Relaxed structures: Sc3Ni2In4

In Sc3Ni2In4, one In atom in 12 (11-fold site) was replaced by Ga, Cd or Pb. All runs used one cell of 27 atoms, in which the atoms and the lattice relaxed.

Sc3Ni2In4 (P-6), relaxed in HSE06:
{"group": "P-6", "cell": {"a": 7.576, "c": 3.482}, "sites": [["In", "1f", "2/3", "1/3", 0.5], ["In", "3k", 0.0012, 0.7443, 0.5], ["Ni", "1a", 0, 0, 0], ["Ni", "1d", "1/3", "2/3", 0.5], ["Sc", "3j", 0.0422, 0.4209, 0]]}

Ga substituting for In (11-fold site) in Sc3Ni2In4 (P-6), 1 in 12, relaxed in r2SCAN:
{"group": "R3", "cell": {"a": 12.978, "c": 10.49}, "sites": [["Ga", "3a", 0, 0, 0.5011], ["In", "3a", 0, 0, 0.1567], ["In", "3a", 0, 0, 0.8414], ["In", "9b", 0.0826, 0.5045, 0.8306], ["In", "9b", 0.0833, 0.5045, 0.5036], ["In", "9b", 0.0849, 0.2429, 0.4995], ["Ni", "9b", 0.0001, 0.6684, 0.4999], ["Ni", "9b", 0.004, 0.3356, 0.3334], ["Sc", "9b", 0.1789, 0.7364, 0.6659], ["Sc", "9b", 0.1851, 0.7318, 0.0004], ["Sc", "9b", 0.1852, 0.7348, 0.3336]]}

Ga substituting for In (11-fold site) in Sc3Ni2In4 (P-6), 1 in 12, relaxed in PBEsol:
{"group": "R3", "cell": {"a": 12.888, "c": 10.371}, "sites": [["Ga", "3a", 0, 0, 0.1681], ["In", "3a", 0, 0, 0.5053], ["In", "3a", 0, 0, 0.8258], ["In", "9b", 0.0832, 0.5054, 0.4976], ["In", "9b", 0.0836, 0.5053, 0.1698], ["In", "9b", 0.0854, 0.2428, 0.1663], ["Ni", "9b", 0.0001, 0.6681, 0.1666], ["Ni", "9b", 0.0035, 0.3353, 0.0001], ["Sc", "9b", 0.1798, 0.7362, 0.3325], ["Sc", "9b", 0.1853, 0.735, 0], ["Sc", "9b", 0.1854, 0.7323, 0.6674]]}

Ga substituting for In (11-fold site) in Sc3Ni2In4 (P-6), 1 in 12, relaxed in HSE06:
{"group": "R3", "cell": {"a": 13.01, "c": 10.46}, "sites": [["Ga", "3a", 0, 0, 0.5008], ["In", "3a", 0, 0, 0.1549], ["In", "3a", 0, 0, 0.8435], ["In", "9b", 0.083, 0.504, 0.8303], ["In", "9b", 0.0838, 0.5041, 0.5038], ["In", "9b", 0.0843, 0.2426, 0.4996], ["Ni", "9b", 0.002, 0.6667, 0.1666], ["Ni", "9b", 0.0042, 0.3357, 0.3334], ["Sc", "9b", 0.1779, 0.7362, 0.666], ["Sc", "9b", 0.1841, 0.731, 0.0002], ["Sc", "9b", 0.1843, 0.7342, 0.3337]]}

Cd substituting for In (11-fold site) in Sc3Ni2In4 (P-6), 1 in 12, relaxed in r2SCAN:
{"group": "R3", "cell": {"a": 13.116, "c": 10.378}, "sites": [["Cd", "3a", 0, 0, 0.1672], ["In", "3a", 0, 0, 0.4993], ["In", "3a", 0, 0, 0.8336], ["In", "9b", 0.0846, 0.5046, 0.1668], ["In", "9b", 0.0851, 0.505, 0.5], ["In", "9b", 0.0854, 0.2451, 0.1666], ["Ni", "9b", 0.0001, 0.3332, 0.3333], ["Ni", "9b", 0.0004, 0.6669, 0.5], ["Sc", "9b", 0.1804, 0.7348, 0.3325], ["Sc", "9b", 0.1814, 0.7349, 0.9996], ["Sc", "9b", 0.1815, 0.7343, 0.6679]]}

Cd substituting for In (11-fold site) in Sc3Ni2In4 (P-6), 1 in 12, relaxed in PBEsol:
{"group": "R3", "cell": {"a": 13.015, "c": 10.279}, "sites": [["Cd", "3a", 0, 0, 0.5006], ["In", "3a", 0, 0, 0.167], ["In", "3a", 0, 0, 0.8325], ["In", "9b", 0.0848, 0.5054, 0.5002], ["In", "9b", 0.0853, 0.5057, 0.8332], ["In", "9b", 0.0859, 0.245, 0.4999], ["Ni", "9b", 0, 0.333, 0.6666], ["Ni", "9b", 0.0003, 0.6668, 0.8334], ["Sc", "9b", 0.1808, 0.7349, 0.6659], ["Sc", "9b", 0.1818, 0.735, 0.3329], ["Sc", "9b", 0.1819, 0.7343, 0.0012]]}

Cd substituting for In (11-fold site) in Sc3Ni2In4 (P-6), 1 in 12, relaxed in HSE06:
{"group": "R3", "cell": {"a": 13.152, "c": 10.345}, "sites": [["Cd", "3a", 0, 0, 0.1671], ["In", "3a", 0, 0, 0.4997], ["In", "3a", 0, 0, 0.8332], ["In", "9b", 0.0847, 0.2449, 0.1666], ["In", "9b", 0.085, 0.5041, 0.1668], ["In", "9b", 0.0854, 0.5045, 0.4999], ["Ni", "9b", 0.0001, 0.3332, 0.3333], ["Ni", "9b", 0.0005, 0.6669, 0.5], ["Sc", "9b", 0.1797, 0.7345, 0.3326], ["Sc", "9b", 0.1807, 0.7346, 0.9997], ["Sc", "9b", 0.1808, 0.734, 0.6678]]}

Pb substituting for In (11-fold site) in Sc3Ni2In4 (P-6), 1 in 12, relaxed in r2SCAN:
{"group": "R3", "cell": {"a": 13.047, "c": 10.638}, "sites": [["In", "3a", 0, 0, 0.1549], ["In", "3a", 0, 0, 0.8473], ["In", "9b", 0.0773, 0.5007, 0.1656], ["In", "9b", 0.0821, 0.5036, 0.8334], ["In", "9b", 0.0842, 0.5046, 0.5009], ["Ni", "9b", 0.0001, 0.3329, 0.6666], ["Ni", "9b", 0.0005, 0.668, 0.5], ["Pb", "3a", 0, 0, 0.498], ["Sc", "9b", 0.1782, 0.7337, 0.6684], ["Sc", "9b", 0.1797, 0.7326, 0.9975], ["Sc", "9b", 0.1805, 0.7314, 0.3342]]}

Pb substituting for In (11-fold site) in Sc3Ni2In4 (P-6), 1 in 12, relaxed in PBEsol:
{"group": "R3", "cell": {"a": 12.957, "c": 10.515}, "sites": [["In", "3a", 0, 0, 0.511], ["In", "3a", 0, 0, 0.8243], ["In", "9b", 0.0776, 0.5014, 0.8325], ["In", "9b", 0.0828, 0.5046, 0.5006], ["In", "9b", 0.0846, 0.5054, 0.1669], ["Ni", "9b", 0.0004, 0.6676, 0.1666], ["Ni", "9b", 0.0004, 0.3337, 0.3333], ["Pb", "3a", 0, 0, 0.1647], ["Sc", "9b", 0.1794, 0.7335, 0.3349], ["Sc", "9b", 0.1801, 0.7334, 0.6645], ["Sc", "9b", 0.1807, 0.7318, 0.0006]]}

Pb substituting for In (11-fold site) in Sc3Ni2In4 (P-6), 1 in 12, relaxed in HSE06:
{"group": "R3", "cell": {"a": 13.073, "c": 10.61}, "sites": [["In", "3a", 0, 0, 0.1532], ["In", "3a", 0, 0, 0.8489], ["In", "9b", 0.0781, 0.5005, 0.1655], ["In", "9b", 0.0824, 0.5032, 0.8333], ["In", "9b", 0.0846, 0.5042, 0.5011], ["Ni", "9b", 0.0001, 0.3327, 0.6666], ["Ni", "9b", 0.0005, 0.6683, 0.5], ["Pb", "3a", 0, 0, 0.4983], ["Sc", "9b", 0.1769, 0.7332, 0.6683], ["Sc", "9b", 0.1786, 0.7316, 0.9974], ["Sc", "9b", 0.1795, 0.7307, 0.3344]]}
